Relaxed structures from a DFT study of Co substituting for Ni at the Σ3 (112)[1-10] symmetric tilt grain boundary in CsCl-type NiAl

They can include metastable forms and reference structures, such as a clean host or a free molecule. Learned potentials proposed many of the starting structures, and made any amorphous part.

A bicrystal and its third vector (Al88CoNi87, net moment 1.6 μB), relaxed in r2SCAN:
176
Lattice="8.0999 4.9602 -0.0005 -8.0999 4.9602 -0.0005 0 -0.0026 25.9628" pbc="T T T"
Al -1.013 0.845 0.001
Ni -5.063 3.331 0
Ni -1.013 3.331 0
Ni 3.037 3.331 0
Al -5.063 5.805 -0.002
Al -1.012 5.806 -0.002
Al 3.037 5.805 0.001
Ni -1.012 8.291 0
Al -3.038 2.49 1.306
Al 1.011 2.49 1.306
Ni -7.088 4.935 1.263
Ni -3.038 4.937 1.256
Ni 1.012 4.935 1.262
Ni 5.063 4.936 1.263
Al 1.013 7.45 1.306
Al -3.037 7.451 1.304
Ni -1.014 1.656 2.356
Al -5.062 4.146 2.384
Al -1.014 4.145 2.384
Al 3.037 4.146 2.385
Ni -5.062 6.615 2.351
Ni -1.014 6.615 2.352
Ni 3.037 6.616 2.355
Al -1.012 9.106 2.385
Al 1.012 0.837 3.562
Ni -3.038 3.333 3.582
Ni 1.01 3.334 3.584
Ni 5.062 3.333 3.581
Al -3.038 5.794 3.557
Al 1.012 5.797 3.562
Al 5.062 5.796 3.565
Ni 1.015 8.294 3.584
Al -1.015 2.491 4.73
Al 3.037 2.492 4.723
Ni -5.061 4.978 4.734
Ni -1.016 4.978 4.735
Ni 3.035 4.976 4.738
Ni 7.088 4.976 4.738
Al -1.013 7.453 4.723
Al 3.039 7.451 4.729
Ni 1.014 1.679 5.883
Al -3.038 4.141 5.911
Al 1.009 4.149 5.915
Al 5.062 4.142 5.91
Ni -3.038 6.63 5.877
Ni 1.01 6.639 5.883
Ni 5.062 6.623 5.901
Al 1.015 9.11 5.914
Al -1.007 0.821 7.07
Ni -5.062 3.293 7.1
Ni -1.015 3.293 7.1
Ni 3.035 3.291 7.086
Al -5.061 5.782 7.064
Al -1.015 5.782 7.065
Al 3.031 5.781 7.069
Ni -1.01 8.252 7.086
Ni -3.038 4.945 8.239
Ni 5.062 4.946 8.245
Al -3.038 7.433 8.245
Al -3.038 2.473 8.258
Al 1.013 2.482 8.252
Ni -7.076 4.961 8.252
Ni 1 4.962 8.252
Al 1.01 7.442 8.253
Ni -1.008 1.64 9.399
Al -5.06 4.133 9.421
Al -1.017 4.133 9.421
Al 3.033 4.133 9.414
Ni -5.056 6.6 9.398
Ni -1.021 6.601 9.399
Ni 3.032 6.6 9.398
Al -1.009 9.094 9.414
Al 1.014 0.822 10.597
Ni -3.038 3.31 10.63
Ni 1.006 3.312 10.628
Co 5.062 3.311 10.601
Al -3.039 5.781 10.595
Al 1.01 5.782 10.597
Al 5.062 5.781 10.594
Ni 1.018 8.272 10.628
Al -1.016 2.476 11.678
Al 3.037 2.478 11.673
Ni -5.064 4.987 11.723
Ni -1.013 4.987 11.724
Ni 3.041 4.986 11.719
Ni 7.084 4.986 11.719
Al -1.014 7.439 11.674
Al 3.039 7.436 11.678
Ni 1.005 1.631 12.975
Al -3.039 4.12 12.986
Al 1.011 4.117 12.983
Al 5.062 4.117 12.973
Ni -3.04 6.596 12.973
Ni 1.016 6.59 12.975
Ni 5.06 6.595 12.983
Al 1.012 9.078 12.983
Ni -5.063 4.987 14.245
Ni -1.014 4.987 14.245
Ni 3.036 4.985 14.245
Ni 7.086 4.986 14.245
Al -1.016 2.473 14.289
Al 3.035 2.47 14.286
Al -1.013 7.43 14.287
Al 3.037 7.433 14.288
Ni -3.039 3.306 15.342
Ni 1.011 3.306 15.334
Ni 5.061 3.307 15.334
Ni 1.011 8.267 15.334
Al 1.011 0.816 15.366
Al -3.039 5.777 15.364
Al 1.011 5.776 15.367
Al 5.061 5.776 15.366
Al -5.064 4.126 16.545
Al -1.013 4.126 16.545
Al 3.036 4.125 16.544
Al -1.013 9.085 16.543
Ni -1.014 1.627 16.565
Ni -5.063 6.589 16.564
Ni -1.015 6.589 16.565
Ni 3.036 6.588 16.565
Al -3.038 2.468 17.71
Al 1.012 2.469 17.708
Ni -7.089 4.945 17.72
Ni -3.038 4.945 17.717
Ni 1.013 4.944 17.72
Ni 5.062 4.943 17.718
Al -3.039 7.429 17.708
Al 1.011 7.429 17.708
Al -1.014 0.815 18.896
Ni -5.063 3.286 18.865
Ni -1.013 3.286 18.865
Ni 3.037 3.286 18.865
Al -5.063 5.775 18.894
Al -1.013 5.775 18.895
Al 3.037 5.775 18.895
Ni -1.013 8.246 18.865
Al -3.038 4.142 20.049
Al 1.012 4.142 20.05
Al 5.062 4.141 20.05
Al 1.012 9.102 20.05
Ni 1.011 1.67 20.079
Ni -3.039 6.631 20.078
Ni 1.011 6.631 20.079
Ni 5.061 6.631 20.08
Al -1.013 2.489 21.236
Al 3.037 2.488 21.235
Ni -5.064 4.973 21.225
Ni -1.014 4.973 21.226
Ni 3.037 4.973 21.226
Ni 7.086 4.973 21.226
Al -1.013 7.448 21.235
Al 3.037 7.449 21.235
Al 1.012 0.831 22.401
Ni -3.038 3.329 22.38
Ni 1.013 3.329 22.38
Ni 5.062 3.329 22.381
Al -3.038 5.792 22.4
Al 1.012 5.791 22.4
Al 5.062 5.791 22.401
Ni 1.012 8.289 22.38
Ni -1.013 1.65 23.609
Al -5.064 4.141 23.578
Al -1.013 4.141 23.578
Al 3.037 4.141 23.578
Ni -5.063 6.611 23.607
Ni -1.012 6.611 23.607
Ni 3.037 6.61 23.609
Al -1.013 9.101 23.578
Al -3.038 2.485 24.658
Al 1.012 2.485 24.657
Ni -7.088 4.931 24.702
Ni -3.038 4.931 24.698
Ni 1.012 4.931 24.701
Ni 5.063 4.931 24.703
Al -3.037 7.445 24.657
Al 1.012 7.445 24.657

A bicrystal and its third vector (Al44CoNi43, net moment 1.5 μB), relaxed in r2SCAN:
88
Lattice="4.05 4.9602 -0.0024 -4.05 4.9602 -0.0024 -0.0001 -0.0124 25.9582" pbc="T T T"
Ni -1.012 3.323 0.004
Al -1.011 5.798 -0.002
Al 3.036 5.798 0
Ni -1.013 8.284 -0.003
Al 1.012 2.484 1.307
Ni -3.037 4.932 1.26
Ni 1.013 4.928 1.261
Al 1.012 7.444 1.307
Ni -1.013 1.65 2.356
Al -1.013 4.14 2.388
Al 3.038 4.14 2.385
Ni -1.012 6.61 2.352
Ni 1.013 3.328 3.583
Al -3.038 5.79 3.559
Al 1.012 5.79 3.563
Ni 1.012 8.287 3.583
Al -1.014 2.487 4.729
Ni -1.013 4.973 4.734
Ni 3.037 4.973 4.736
Al -1.012 7.448 4.724
Ni 1.012 1.676 5.883
Al -3.038 4.143 5.911
Al 1.012 4.143 5.914
Ni 1.012 6.62 5.894
Ni -1.016 3.292 7.09
Al -1.016 5.781 7.063
Al 3.041 5.781 7.065
Ni -1.008 8.253 7.085
Al 1.012 2.481 8.244
Ni -3.038 4.948 8.241
Ni 1.012 4.969 8.259
Al 1.012 7.442 8.253
Ni -1.004 1.646 9.4
Al -1.014 4.136 9.418
Al 3.038 4.136 9.416
Ni -1.022 6.607 9.396
Co 1.012 3.311 10.604
Al -3.038 5.779 10.59
Al 1.012 5.782 10.6
Ni 1.012 8.269 10.63
Al -1.011 2.476 11.677
Ni -1.008 4.981 11.722
Ni 3.032 4.981 11.725
Al -1.015 7.436 11.672
Ni 1.012 1.623 12.963
Al -3.038 4.112 12.989
Al 1.012 4.11 12.976
Ni 1.012 6.591 12.981
Ni -1.013 4.971 14.246
Ni 3.037 4.972 14.249
Al -1.013 2.457 14.291
Al -1.013 7.417 14.286
Ni 1.012 3.292 15.332
Ni 1.012 8.253 15.339
Al -3.038 5.763 15.362
Al 1.012 5.762 15.366
Al -1.012 4.109 16.546
Al 3.036 4.109 16.544
Ni -1.012 1.612 16.567
Ni -1.013 6.572 16.561
Al 1.013 2.451 17.707
Ni -3.037 4.925 17.716
Ni 1.013 4.925 17.718
Al 1.012 7.41 17.709
Ni -1.012 3.266 18.865
Al -1.013 5.755 18.891
Al 3.038 5.755 18.894
Ni -1.013 8.226 18.861
Al -3.037 4.121 20.049
Al 1.012 4.121 20.047
Ni 1.013 1.65 20.075
Ni 1.012 6.61 20.076
Al -1.012 2.466 21.234
Ni -1.013 4.952 21.221
Ni 3.037 4.951 21.224
Al -1.013 7.426 21.23
Ni 1.013 3.307 22.378
Al -3.038 5.769 22.394
Al 1.012 5.768 22.397
Ni 1.012 8.265 22.378
Ni -1.014 1.626 23.608
Al -1.013 4.115 23.576
Al 3.038 4.115 23.574
Ni -1.013 6.585 23.603
Al 1.012 2.458 24.653
Ni -3.037 4.905 24.698
Ni 1.013 4.903 24.697
Al 1.012 7.419 24.654

A bicrystal and its third vector (Al22CoNi21, net moment 1.5 μB), relaxed in r2SCAN:
44
Lattice="4.05 0 0 0 4.9602 -0.004 0 -0.0211 25.9622" pbc="T T T"
Al 3.039 0.839 -0.002
Ni 3.038 3.324 -0.001
Al 1.013 2.486 1.305
Ni 1.014 4.932 1.256
Ni 3.038 1.652 2.352
Al 3.039 4.141 2.383
Al 1.013 0.83 3.56
Ni 1.014 3.327 3.581
Ni 3.038 0.012 4.734
Al 3.038 2.487 4.724
Ni 1.013 1.662 5.891
Al 1.013 4.141 5.909
Al 3.038 0.824 7.062
Ni 3.038 3.297 7.08
Al 1.012 2.488 8.244
Ni 1.012 0.007 8.258
Ni 3.037 1.656 9.396
Al 3.037 4.139 9.415
Al 1.012 0.819 10.597
Co 1.012 3.308 10.607
Ni 3.036 0.008 11.731
Al 3.037 2.472 11.675
Ni 1.012 1.619 12.965
Al 1.011 4.101 12.98
Ni 3.036 -0.001 14.253
Al 3.036 2.442 14.291
Ni 1.011 3.278 15.337
Al 1.011 0.789 15.366
Al 3.036 4.096 16.546
Ni 3.036 1.599 16.567
Al 1.012 2.437 17.71
Ni 1.013 4.912 17.717
Al 3.037 0.782 18.896
Ni 3.036 3.253 18.864
Al 1.012 4.108 20.048
Ni 1.013 1.638 20.078
Al 3.038 2.454 21.234
Ni 3.037 4.94 21.222
Al 1.012 0.795 22.399
Ni 1.014 3.293 22.378
Ni 3.037 1.61 23.607
Al 3.038 4.1 23.576
Al 1.013 2.444 24.654
Ni 1.014 4.889 24.697
